Relaxed structures: KAlF4

In KAlF4, one K atom in 8 was replaced by Sr, Cs or Pb. All runs used one cell of 48 atoms, in which the atoms and the lattice relaxed.

Sr substituting for K in KAlF4 (I-4m2), 1 in 8, relaxed in PBE:
{"group": "I-42m", "cell": {"a": 10.297, "c": 15.579}, "sites": [["Al", "8i", 0.2325, 0.2325, 0.3169], ["Al", "8i", 0.2473, 0.2473, 0.0447], ["F", "8i", 0.1364, 0.1364, 0.3829], ["F", "8i", 0.1464, 0.1464, 0.5935], ["F", "8i", 0.1496, 0.1496, 0.1049], ["F", "8i", 0.1592, 0.1592, 0.8587], ["F", "16j", 0.1222, 0.3214, 0.2603], ["F", "16j", 0.1438, 0.3485, 0.9915], ["K", "2a", 0, 0, 0], ["K", "4e", 0, 0, 0.232], ["K", "8h", 0, 0.5, 0.126], ["Sr", "2b", 0, 0, 0.5]]}

Cs substituting for K in KAlF4 (I-4m2), 1 in 8, relaxed in PBE:
{"group": "I-42m", "cell": {"a": 10.418, "c": 15.424}, "sites": [["Al", "8i", 0.2464, 0.2464, 0.0685], ["Al", "8i", 0.2481, 0.2481, 0.3087], ["Cs", "2b", 0, 0, 0.5], ["F", "8i", 0.1432, 0.1432, 0.1185], ["F", "8i", 0.1494, 0.1494, 0.3662], ["F", "8i", 0.1525, 0.1525, 0.8648], ["F", "8i", 0.1591, 0.1591, 0.6321], ["F", "16j", 0.1433, 0.346, 0.2552], ["F", "16j", 0.1501, 0.3482, 0.5117], ["K", "2a", 0, 0, 0], ["K", "4e", 0, 0, 0.2467], ["K", "8h", 0, 0.5, 0.1262]]}

Pb substituting for K in KAlF4 (I-4m2), 1 in 8, spin-polarized, relaxed in PBE:
{"group": "I-42m", "cell": {"a": 10.305, "c": 15.381}, "sites": [["Al", "8i", 0.2446, 0.2446, 0.3097], ["Al", "8i", 0.2494, 0.2494, 0.5634], ["F", "8i", 0.143, 0.143, 0.3652], ["F", "8i", 0.1468, 0.1468, 0.1152], ["F", "8i", 0.1538, 0.1538, 0.6277], ["F", "8i", 0.1551, 0.1551, 0.8665], ["F", "16j", 0.1415, 0.3444, 0.2548], ["F", "16j", 0.147, 0.3481, 0.5071], ["K", "2a", 0, 0, 0], ["K", "4e", 0, 0, 0.2417], ["K", "8h", 0, 0.5, 0.1251], ["Pb", "2b", 0, 0, 0.5]]}
